Relaxed structures from a DFT study of these cases:
- an O vacancy with added S near the interface of amorphous Al2O3 on amorphous InGaZnO4
- an O vacancy near the interface of amorphous Al2O3 on amorphous InGaZnO4

They can include metastable forms and reference structures, such as a clean host or a free molecule. Learned potentials proposed many of the starting structures, and made any amorphous part.

A periodic cell (Al52Ga20In20O157SZn20, charge +2), relaxed in r2SCAN:
270
Lattice="11 0 0 0 11 0 0 0 25.6374" pbc="T T T"
O 7.555 9.477 0.235
Ga 8.308 3.706 0.284
O 0.295 9.912 0.267
In 2.548 3.893 0.447
Zn 6.937 0.257 0.67
Zn 3.568 0.515 0.69
O 5.709 7.174 0.675
Ga 5.788 5.292 0.981
In 9.402 9.092 1.033
O 8.957 5.293 1.083
In 10.928 6.138 1.148
In 3.571 7.489 1.069
O 1.39 7.692 1.146
O 5.903 3.216 1.151
O 3.899 5.277 1.381
O 9.076 2.609 1.589
Zn 10.969 2.895 1.628
O 3.352 9.789 1.605
O 3.139 2.208 1.652
O 0.437 0.984 1.755
Zn 1.472 9.602 1.863
O 0.917 4.467 2.163
O 5.839 0.322 2.365
O 9.584 7.554 2.537
O 8.805 10.606 2.456
Ga 5.811 2.154 2.587
O 6.354 5.451 2.845
Zn 8.456 5.783 2.936
Ga 10.381 0.297 3.071
O 4.197 7.589 3.074
Zn 4.423 4.755 3.253
Ga 2.854 2.012 3.436
Zn 8.829 2.848 3.469
O 0.392 9.725 3.519
In 4.275 9.813 3.493
O 0.946 6.724 3.753
O 7.138 2.122 3.889
O 4.604 2.821 3.885
Ga 1.131 4.865 3.973
Ga 10.655 8.007 3.988
O 2.957 0.355 4.148
O 9.507 4.511 4.126
In 7.347 10.847 4.068
In 6.024 7.171 4.152
Zn 2.775 7.119 4.31
O 6.083 9.221 4.269
O 1.598 2.958 4.359
O 10.076 1.416 4.513
O 3.036 5.175 4.501
O 7.89 6.712 5.016
Zn 1.617 10.239 5.027
O 2.942 8.852 5.118
Ga 5.769 2.377 5.462
O 8.679 9.995 5.488
Zn 0.024 2.873 5.633
O 6.364 0.68 5.799
O 10.561 8.082 5.806
O 0.722 4.829 5.892
In 8.52 4.814 5.932
O 4.91 6.833 5.926
O 6.585 3.943 6.07
In 2.673 3.896 6.219
In 9.706 0.49 6.455
O 4.118 2.278 6.521
In 8.559 8.127 6.545
Zn 0.311 6.511 6.701
O 0.766 10.709 6.71
O 9.384 2.826 6.859
Zn 5.34 5.279 6.883
In 3.855 8.285 6.922
Zn 2.721 0.897 7.139
O 1.347 2.418 7.127
O 4.087 10.366 7.347
O 9.415 6.144 7.357
O 1.737 7.654 7.584
In 6.328 10.784 7.629
O 3.815 4.5 7.841
O 7.005 8.747 7.826
Ga 0.779 9.257 7.873
O 8.419 0.433 8.109
Ga 4.415 2.775 8.433
O 6.064 1.851 8.524
In 8.039 2.557 8.553
S 6.675 5.074 8.697
O 10.109 9.049 8.65
In 0.304 3.01 8.835
O 4.263 8.239 9.028
O 3.292 1.202 9.14
Zn 8.904 5.586 9.157
Ga 3.866 10.165 9.243
O 1.967 9.685 9.329
O 10.937 1.063 9.465
Zn 2.275 7.51 9.534
O 9.495 3.769 9.58
In 6.332 8.193 9.748
O 5.683 10.404 9.788
O 5.95 5.936 9.909
O 1.747 3.833 10.02
In 9.323 10.933 9.982
Zn 1.591 0.4 10.119
Ga 10.037 7.96 10.193
O 4.595 3.321 10.278
O 0.447 6.822 10.286
O 8.353 7.139 10.275
Zn 6.039 1.317 10.501
O 8.03 1.535 10.558
Ga 4.506 5.074 10.948
O 3.175 6.454 10.854
Ga 2.941 2.788 11.053
O 9.806 9.428 11.328
In 1.263 5.287 11.574
O 2.123 1.307 11.69
In 9.145 2.833 11.797
O 3.393 9.398 11.845
O 5.9 8.49 11.941
Zn 7.485 6.299 12.019
Ga 4.198 7.555 12.073
O 5.203 1.244 12.217
O 10.884 3.796 12.243
O 3.155 4.214 12.254
O 8.025 4.525 12.359
O 5.351 5.985 12.37
Zn 5 10.354 12.424
O 10.113 1.099 12.757
Ga 0.925 1.251 13.076
Ga 9.799 8.941 13.12
O 8.292 7.771 13.208
Ga 2.28 9.167 13.349
O 0.547 8.264 13.352
O 3.187 7.421 13.573
Ga 5.942 2.011 13.687
O 7.803 2.194 13.736
Zn 4.251 4.802 13.711
O 0.882 5.562 13.658
Ga 6.693 8.45 13.796
Al 0.077 4.041 14.048
O 1.485 10.754 13.962
O 5.862 3.795 14.051
Al 7.717 4.09 14.056
O 6.247 10.213 14.059
O 1.074 2.593 14.265
Al 0.723 6.991 14.6
O 9.497 9.94 14.601
In 9.29 1.056 14.793
O 9.438 3.905 14.799
O 7.438 5.616 15.026
O 3.162 9.312 15.12
O 5.748 7.655 15.249
O 5.308 1.457 15.375
O 4.116 5.766 15.416
Al 3.634 7.579 15.383
O 10.227 7.229 15.5
Al 1.971 10.466 15.707
Al 6.169 10.943 15.681
O 3.091 3.471 15.79
O 1.962 6.848 15.809
Al 5.832 5.77 15.882
Al 1.408 2.559 16.049
Al 8.68 6.487 15.995
Al 9.869 8.961 16.049
O 0.662 4.297 16.072
Al 2.419 5.104 16.118
O 7.816 0.319 16.217
O 2.262 1.053 16.302
O 10.537 1.915 16.365
Al 4.608 2.8 16.405
O 8.235 8.233 16.364
O 0.484 9.667 16.39
Al 9.823 3.603 16.641
O 5.753 4.144 16.778
O 5.548 9.77 16.82
Al 6.565 8.262 16.964
O 8.084 2.823 17.198
O 8.929 5.171 17.176
O 3.953 7.703 17.314
O 6.639 6.439 17.399
Al 7.295 4.334 17.62
O 2.729 10.201 17.686
Al 7.905 1.174 17.768
O 4.296 1.982 17.924
O 2.52 5.234 17.879
Al 4.193 9.346 17.863
Al 2.638 1.099 18.145
O 1.527 2.611 18.054
Al 0.982 9.604 18.112
Al 2.735 6.903 18.355
O 10.31 3.527 18.485
O 6.491 0.57 18.647
O 1.383 7.977 18.606
O 10.194 9.113 18.585
O 9.338 0.839 18.742
Al 10.896 1.823 18.694
Al 1.157 4.329 18.66
O 6.791 8.546 18.736
O 0.878 0.237 18.844
O 0.12 5.767 18.899
Al 9.461 5.063 19.224
Al 7.221 6.82 19.16
O 7.484 4.749 19.328
Al 10.698 7.458 19.304
O 8.953 6.847 19.359
Al 5.122 1.548 19.466
O 4.565 9.371 19.64
Al 9.482 10.33 19.664
Al 6.394 10.006 19.801
O 3.346 0.919 19.883
O 3.478 6.758 19.955
O 1.894 4.258 20.354
O 5.97 6.414 20.36
O 0.454 1.94 20.471
O 5.995 2.825 20.454
O 7.999 10.23 20.531
Al 0.984 0.217 20.734
Al 4.857 7.787 20.746
Al 6.17 4.642 20.773
O 5.572 0.379 20.883
O 9.793 4.71 20.948
O 2.082 9.78 20.862
Al 3.769 10.506 20.946
O 0.112 7.49 21.032
Al 2.967 5.493 21.065
O 10.453 10.391 21.094
Al 1.324 3.017 21.491
O 6.211 8.803 21.475
O 4.398 4.597 21.643
Al 6.605 1.673 21.808
Al 0.073 5.788 21.826
Al 1.679 8.183 21.779
O 3.625 8.243 22.019
Al 7.61 9.631 22.144
O 8.277 2.338 22.239
O 1.842 6.291 22.168
O 7.21 4.859 22.283
Al 8.885 4.179 22.38
O 2.713 2.466 22.513
O 1.011 0.485 22.552
O 0.461 3.99 22.646
O 3.88 10.939 22.764
Al 4.162 3.386 22.912
Al 10.625 10.246 22.878
O 7.007 0.113 23.027
O 9.076 9.084 22.999
O 5.622 2.405 23.127
O 9.803 5.931 23.112
Al 2.486 0.862 23.318
O 0.787 8.87 23.292
Al 4.149 7.902 23.64
Al 6.605 5.769 23.675
O 5.041 6.437 23.655
Al 5.361 10.822 23.739
Al 9.291 7.464 23.757
Al 8.704 1.69 23.851
O 10.015 0.526 24.208
O 9.329 3.519 24.202
O 7.591 7.171 24.196
Al 0.1 3.949 24.328
O 5.351 9.121 24.267
O 4.081 3.492 24.689
O 2.834 8.018 24.783
O 2.167 0.543 24.984
Al 5.721 2.622 25.004
Al 1.05 8.391 25.02
O 6.727 4.606 25.057
O 5.202 0.804 25.232
O 7.51 1.943 25.164
O 1.01 5.159 25.215
O 10.271 7.666 25.236
Al 6.554 8.215 25.199
O 0.618 2.593 25.352
Al 0.459 0.744 25.509

A periodic cell (Al52Ga20In20O157SZn20, charge +2), relaxed in r2SCAN:
270
Lattice="11 0 0 0 11 0 0 0 25.6374" pbc="T T T"
O 7.569 9.495 0.236
Ga 8.322 3.699 0.268
O 0.316 9.93 0.267
In 2.562 3.91 0.438
Zn 6.96 0.28 0.688
Zn 3.584 0.562 0.694
O 5.73 7.19 0.675
Ga 5.804 5.305 0.957
O 8.995 5.305 0.994
In 9.416 9.1 1.033
In 10.962 6.156 1.141
In 3.589 7.517 1.064
O 1.409 7.716 1.146
O 5.962 3.26 1.163
O 3.921 5.297 1.373
O 9.078 2.649 1.627
Zn 10.984 2.913 1.624
O 3.379 9.829 1.599
O 0.458 1.006 1.738
O 3.195 2.26 1.657
Zn 1.497 9.623 1.87
O 0.918 4.493 2.181
O 5.925 0.43 2.39
O 8.837 10.623 2.444
O 9.591 7.547 2.542
Ga 5.906 2.249 2.641
O 6.4 5.49 2.833
Zn 8.464 5.751 2.817
Ga 10.42 0.298 3.054
O 4.184 7.607 3.068
Zn 4.411 4.804 3.238
Ga 2.965 2.076 3.449
Zn 8.95 2.855 3.529
O 0.428 9.741 3.536
In 4.285 9.849 3.491
O 0.986 6.75 3.779
O 4.695 2.906 3.937
O 7.206 2.224 3.99
Ga 1.157 4.888 3.997
Ga 10.678 8.022 3.989
O 3.017 0.415 4.137
O 9.488 4.611 4.097
In 6.046 7.22 4.093
O 6.14 9.24 4.085
In 7.383 10.864 4.062
O 1.68 2.994 4.341
Zn 2.802 7.183 4.363
O 10.123 1.417 4.492
O 3.064 5.226 4.519
O 2.946 8.957 5.114
Zn 1.662 10.386 5.068
O 7.731 6.725 5.229
Ga 5.975 2.39 5.543
O 8.687 9.958 5.453
Zn 0.273 2.69 5.661
O 6.292 0.6 5.784
O 4.818 7.069 5.839
O 10.496 7.979 5.792
O 0.738 4.779 5.909
In 8.602 4.932 5.923
In 2.769 4.013 6.266
In 9.739 0.394 6.46
O 7.144 3.56 6.545
O 4.388 2.564 6.64
In 8.572 8.155 6.639
Zn 0.318 6.468 6.715
O 0.691 10.62 6.698
O 9.855 2.496 7.039
In 3.739 8.438 6.971
Zn 5.356 5.875 7.082
O 1.668 2.388 7.154
O 9.453 6.089 7.445
Zn 3.099 1.125 7.485
O 4.088 10.442 7.534
O 1.72 7.638 7.551
In 6.279 10.762 7.679
O 3.867 4.866 7.798
O 6.938 8.698 7.831
Ga 0.73 9.229 7.895
O 8.358 0.33 8.074
Ga 4.932 3.339 8.325
In 8.103 2.48 8.372
O 6.104 1.854 8.564
O 10.022 8.934 8.58
In 0.293 2.818 8.747
S 6.634 5.085 8.694
O 4.239 8.215 9.059
Zn 9.008 5.494 9.248
O 10.924 0.892 9.436
O 1.861 9.517 9.397
O 3.266 0.988 9.508
O 9.453 3.654 9.542
Zn 2.207 7.422 9.516
Ga 3.825 10.089 9.513
In 6.332 8.18 9.777
O 1.715 3.686 9.938
O 5.909 5.933 9.908
O 5.73 10.343 9.872
In 9.24 10.881 9.965
O 4.601 3.353 10.164
O 0.355 6.668 10.213
Ga 10.008 7.891 10.161
Zn 1.482 0.196 10.274
O 8.322 7.067 10.267
Zn 6.03 1.319 10.476
O 8.017 1.483 10.539
Ga 2.975 2.564 10.842
O 3.109 6.401 10.862
Ga 4.439 5.015 10.99
O 9.793 9.371 11.278
In 1.26 5.124 11.5
O 2.017 1.275 11.727
O 3.414 9.427 11.749
In 9.095 2.788 11.765
Zn 7.441 6.266 12.023
O 5.878 8.434 11.968
Ga 4.175 7.507 12.054
O 5.179 1.246 12.19
O 10.806 3.785 12.238
O 3.158 4.045 12.158
O 7.968 4.486 12.333
O 5.286 5.939 12.379
Zn 5.064 10.339 12.38
O 10.065 1.077 12.775
Ga 0.872 1.252 13.107
Ga 9.789 8.914 13.081
O 8.277 7.748 13.185
O 0.553 8.267 13.274
Ga 2.288 9.211 13.307
O 3.155 7.484 13.541
O 0.936 5.518 13.605
Ga 5.911 1.994 13.674
O 7.772 2.185 13.745
Zn 4.135 4.662 13.715
Ga 6.688 8.431 13.799
O 5.818 3.775 14.048
Al 0.043 4.047 14.029
Al 7.68 4.069 14.041
O 6.258 10.205 14.044
O 1.454 10.742 13.973
O 1.032 2.604 14.272
Al 0.75 6.979 14.5
O 9.482 9.915 14.563
In 9.263 1.038 14.791
O 9.411 3.934 14.79
O 7.407 5.607 14.997
O 3.176 9.336 15.103
O 5.741 7.652 15.244
O 5.284 1.44 15.367
O 4.087 5.772 15.359
O 10.231 7.204 15.39
Al 3.615 7.591 15.361
Al 1.964 10.458 15.711
Al 6.16 10.934 15.671
O 3.079 3.48 15.755
O 1.94 6.86 15.762
Al 5.8 5.771 15.853
Al 8.699 6.454 15.921
Al 1.381 2.566 16.045
Al 9.88 8.923 15.981
O 0.644 4.308 16.071
Al 2.391 5.119 16.093
O 7.805 0.314 16.215
O 2.234 1.057 16.294
O 8.256 8.191 16.344
O 10.509 1.921 16.359
Al 4.593 2.798 16.388
O 0.467 9.649 16.387
Al 9.801 3.61 16.634
O 5.729 4.149 16.759
O 5.556 9.755 16.811
Al 6.582 8.247 16.953
O 8.061 2.838 17.189
O 8.919 5.185 17.153
O 3.931 7.703 17.29
O 6.609 6.427 17.394
Al 7.275 4.362 17.599
O 2.719 10.199 17.669
Al 7.897 1.186 17.76
Al 4.188 9.343 17.843
O 4.28 1.986 17.912
O 2.509 5.245 17.854
O 1.516 2.621 18.043
Al 2.623 1.1 18.136
Al 0.965 9.602 18.113
Al 2.731 6.907 18.35
O 10.295 3.536 18.478
O 6.482 0.576 18.636
Al 1.153 4.34 18.648
O 1.379 7.976 18.605
O 10.201 9.119 18.622
O 9.33 0.852 18.74
Al 10.887 1.834 18.692
O 6.806 8.547 18.723
O 0.875 0.246 18.835
O 0.116 5.771 18.904
Al 9.457 5.065 19.227
Al 7.221 6.819 19.15
O 7.482 4.752 19.316
Al 10.692 7.463 19.314
O 8.95 6.845 19.367
Al 5.113 1.551 19.454
O 4.568 9.371 19.623
Al 9.482 10.347 19.669
Al 6.397 10.009 19.787
O 3.341 0.918 19.875
O 3.484 6.762 19.944
O 1.908 4.265 20.338
O 5.988 2.828 20.445
O 5.972 6.418 20.353
O 0.462 1.953 20.466
O 7.995 10.245 20.527
Al 0.991 0.229 20.729
Al 4.862 7.792 20.735
Al 6.172 4.646 20.762
O 5.569 0.381 20.874
O 2.082 9.785 20.855
Al 3.773 10.505 20.942
O 9.797 4.711 20.953
O 0.11 7.495 21.04
Al 2.975 5.5 21.058
O 10.452 10.421 21.099
Al 1.342 3.027 21.481
O 6.216 8.808 21.465
O 4.407 4.608 21.644
Al 6.604 1.675 21.795
Al 0.082 5.792 21.828
Al 1.682 8.191 21.775
O 3.633 8.259 22.009
Al 7.614 9.636 22.137
O 8.277 2.34 22.223
O 1.855 6.304 22.159
O 7.215 4.869 22.271
Al 8.881 4.174 22.372
O 1.027 0.496 22.548
O 2.731 2.477 22.506
O 0.493 4.009 22.64
O 3.892 10.946 22.765
Al 4.178 3.396 22.911
Al 10.635 10.259 22.876
O 7.017 0.123 23.022
O 9.084 9.092 22.994
O 5.633 2.408 23.125
O 9.824 5.935 23.125
Al 2.502 0.875 23.313
O 0.798 8.884 23.29
Al 4.163 7.925 23.631
Al 6.614 5.786 23.659
O 5.052 6.459 23.653
Al 5.373 10.843 23.745
Al 8.71 1.689 23.832
Al 9.307 7.473 23.756
O 10.027 0.535 24.201
O 9.342 3.517 24.177
O 7.604 7.184 24.189
Al 0.107 3.975 24.317
O 5.367 9.139 24.265
O 4.102 3.507 24.691
O 2.85 8.042 24.779
O 2.186 0.58 24.984
Al 5.745 2.642 25.004
O 6.734 4.612 25.03
Al 1.066 8.417 25.018
O 5.225 0.826 25.24
O 7.535 1.959 25.162
O 1.035 5.173 25.21
O 10.288 7.686 25.235
Al 6.571 8.233 25.193
O 0.621 2.618 25.349
Al 0.474 0.763 25.503

A periodic cell (Al52Ga20In20O157SZn20, charge +3, net moment 1 μB), relaxed in r2SCAN:
270
Lattice="11 0 0 0 11 0 0 0 25.6374" pbc="T T T"
Ga 8.364 3.69 0.196
O 7.567 9.479 0.23
O 0.307 9.911 0.249
In 2.541 3.89 0.454
Zn 6.944 0.25 0.732
Zn 3.56 0.518 0.704
O 5.705 7.147 0.667
Ga 5.788 5.258 0.989
O 8.969 5.286 1.046
O 5.847 3.203 1.147
In 3.568 7.472 1.085
In 9.412 9.097 1.052
In 10.933 6.129 1.155
O 1.394 7.692 1.151
O 3.894 5.27 1.383
O 9.064 2.61 1.555
Zn 10.958 2.89 1.605
O 3.354 9.778 1.596
O 0.418 0.978 1.732
O 3.109 2.205 1.653
Zn 1.473 9.616 1.864
O 0.917 4.452 2.156
O 5.815 0.326 2.376
O 8.778 10.629 2.433
O 9.569 7.55 2.535
Ga 5.795 2.161 2.595
O 6.354 5.442 2.843
Zn 8.448 5.768 2.895
Ga 10.363 0.305 3.055
O 4.193 7.58 3.081
Zn 4.412 4.761 3.262
Ga 2.838 2.017 3.443
Zn 8.817 2.861 3.435
O 0.368 9.727 3.502
In 4.258 9.809 3.497
O 0.933 6.718 3.735
O 7.132 2.129 3.881
O 4.587 2.824 3.888
Ga 1.116 4.86 3.971
Ga 10.644 8.003 3.984
O 2.933 0.35 4.131
O 9.503 4.52 4.099
In 7.329 10.854 4.068
In 6.022 7.171 4.151
Zn 2.76 7.117 4.313
O 6.071 9.223 4.266
O 1.585 2.961 4.371
O 10.069 1.427 4.491
O 3.022 5.176 4.503
O 7.881 6.718 5.016
Zn 1.593 10.241 5.019
O 2.921 8.855 5.111
Ga 5.756 2.388 5.463
O 8.672 9.992 5.463
Zn 0.011 2.883 5.643
O 6.353 0.69 5.794
O 10.561 8.095 5.802
O 0.71 4.839 5.892
In 8.513 4.819 5.91
O 4.899 6.847 5.924
O 6.571 3.955 6.064
In 2.659 3.907 6.227
In 9.696 0.495 6.416
O 4.104 2.285 6.524
In 8.552 8.128 6.53
Zn 0.309 6.524 6.699
O 0.757 10.723 6.708
O 9.35 2.837 6.815
Zn 5.331 5.293 6.877
In 3.846 8.301 6.913
Zn 2.705 0.913 7.149
O 1.331 2.43 7.142
O 9.411 6.155 7.343
O 4.075 10.384 7.345
O 1.733 7.672 7.587
In 6.324 10.792 7.62
O 3.814 4.511 7.842
O 7.015 8.763 7.826
Ga 0.782 9.276 7.876
O 8.428 0.441 8.081
Ga 4.419 2.789 8.427
O 6.066 1.857 8.51
In 8.041 2.559 8.519
S 6.676 5.086 8.687
O 10.117 9.066 8.665
In 0.322 3.018 8.868
O 4.263 8.253 9.021
Zn 8.902 5.592 9.134
O 3.293 1.226 9.161
Ga 3.867 10.182 9.238
O 1.971 9.706 9.335
O 10.944 1.088 9.532
Zn 2.293 7.532 9.531
O 9.487 3.768 9.555
In 6.334 8.203 9.738
O 5.681 10.413 9.787
O 5.965 5.952 9.909
In 9.33 10.916 9.941
O 1.784 3.854 10.015
Zn 1.598 0.402 10.162
Ga 10.051 7.963 10.199
O 4.627 3.332 10.276
O 0.478 6.848 10.304
O 8.37 7.139 10.274
Zn 6.043 1.329 10.483
O 8.035 1.518 10.537
Ga 4.531 5.085 10.943
O 3.199 6.469 10.853
Ga 2.971 2.793 11.037
O 9.817 9.437 11.33
In 1.319 5.316 11.564
O 2.145 1.335 11.719
In 9.134 2.829 11.748
O 5.916 8.498 11.94
O 3.408 9.406 11.854
Zn 7.504 6.297 11.998
O 10.88 3.828 12.144
Ga 4.215 7.566 12.077
O 5.231 1.252 12.212
O 3.176 4.224 12.25
O 8.051 4.527 12.371
O 5.372 5.995 12.371
Zn 5.029 10.363 12.407
O 10.137 1.165 12.787
Ga 0.951 1.294 13.102
Ga 9.813 8.93 13.11
O 8.312 7.755 13.216
Ga 2.286 9.177 13.342
O 0.566 8.256 13.359
O 3.195 7.419 13.576
Ga 5.964 2.024 13.678
Zn 4.272 4.82 13.704
O 0.899 5.531 13.692
O 7.826 2.219 13.764
Ga 6.713 8.449 13.786
Al 0.018 4.037 13.9
O 1.479 10.769 13.956
O 5.873 3.804 14.063
Al 7.734 4.098 14.066
O 6.273 10.212 14.054
O 1.052 2.67 14.29
Al 0.755 6.983 14.605
O 9.509 9.937 14.587
In 9.306 1.053 14.792
O 9.487 3.972 14.816
O 7.453 5.611 15.048
O 3.162 9.32 15.115
O 5.77 7.663 15.252
O 5.328 1.46 15.361
O 4.136 5.774 15.421
Al 3.657 7.592 15.375
O 10.261 7.226 15.508
Al 1.968 10.476 15.688
Al 6.194 10.949 15.668
O 3.096 3.474 15.795
O 1.986 6.848 15.829
Al 5.847 5.78 15.892
Al 8.717 6.475 15.984
Al 9.882 8.959 16.028
Al 1.401 2.572 16.073
Al 2.463 5.11 16.144
O 7.838 0.32 16.221
O 2.258 1.057 16.29
O 10.539 1.926 16.355
Al 4.63 2.809 16.376
O 0.713 4.302 16.374
O 8.262 8.218 16.371
O 0.491 9.675 16.39
Al 9.851 3.615 16.665
O 5.764 4.153 16.787
O 5.582 9.787 16.826
Al 6.59 8.267 16.964
O 8.096 2.836 17.203
O 8.951 5.187 17.204
O 3.986 7.738 17.301
O 6.645 6.447 17.421
Al 7.309 4.351 17.619
O 2.742 10.21 17.698
Al 7.931 1.182 17.764
O 4.315 1.973 17.885
O 2.596 5.253 17.907
Al 4.223 9.376 17.861
Al 2.662 1.096 18.129
O 1.534 2.556 18.095
Al 0.997 9.606 18.102
Al 2.774 6.932 18.321
O 10.295 3.502 18.527
Al 1.145 4.322 18.513
O 1.387 7.965 18.588
O 10.199 9.09 18.575
O 6.519 0.582 18.661
Al 10.91 1.811 18.742
O 6.835 8.559 18.743
O 9.352 0.825 18.754
O 0.874 0.204 18.883
O 0.123 5.741 18.96
Al 7.244 6.829 19.167
Al 10.707 7.439 19.221
O 7.495 4.761 19.337
Al 9.456 5.019 19.277
Al 5.136 1.564 19.422
O 8.982 6.836 19.435
O 4.601 9.397 19.648
Al 9.504 10.312 19.663
Al 6.43 10.02 19.8
O 3.394 0.935 19.862
O 3.515 6.798 19.923
O 1.886 4.231 20.278
O 5.97 2.863 20.411
O 5.993 6.438 20.376
O 0.44 1.904 20.521
O 8.028 10.224 20.554
Al 0.99 0.191 20.757
Al 6.159 4.67 20.763
Al 4.872 7.802 20.758
O 5.611 0.404 20.901
Al 2.973 5.464 20.916
O 2.148 9.798 20.873
Al 3.823 10.557 20.941
O 9.751 4.619 21.009
O 0.175 7.479 21.011
O 10.495 10.287 21.092
Al 1.36 3.017 21.454
O 6.207 8.828 21.497
O 4.362 4.602 21.613
Al 6.547 1.741 21.747
Al 1.775 8.27 21.824
Al 0.027 5.672 21.852
O 1.771 6.346 21.963
O 3.638 8.196 22.053
O 8.226 2.247 22.233
Al 7.633 9.594 22.151
O 7.183 4.814 22.285
Al 8.797 4.024 22.396
O 2.732 2.426 22.469
O 1.02 0.434 22.573
O 0.589 4.042 22.643
O 3.91 10.926 22.767
Al 4.144 3.392 22.903
Al 10.638 10.209 22.894
O 9.097 9.046 22.986
O 7.09 0.076 23.122
O 5.606 2.398 23.11
O 9.87 6.01 23.11
Al 2.5 0.847 23.321
O 0.813 8.839 23.291
O 5.047 6.392 23.636
Al 6.616 5.742 23.691
Al 4.182 7.866 23.672
Al 8.459 1.327 23.775
Al 9.294 7.461 23.801
Al 5.373 10.799 23.773
O 9.326 3.618 24.138
O 9.96 0.444 24.172
O 7.592 7.153 24.207
Al 0.091 3.955 24.306
O 5.368 9.097 24.278
O 4.061 3.484 24.672
O 2.837 7.972 24.776
O 2.169 0.552 24.984
Al 5.708 2.622 25.012
Al 1.058 8.376 25.041
O 6.721 4.568 25.055
O 5.198 0.798 25.236
O 7.498 1.921 25.15
O 1.017 5.152 25.208
Al 6.571 8.2 25.226
O 0.574 2.578 25.313
O 10.275 7.678 25.262
Al 0.447 0.741 25.492
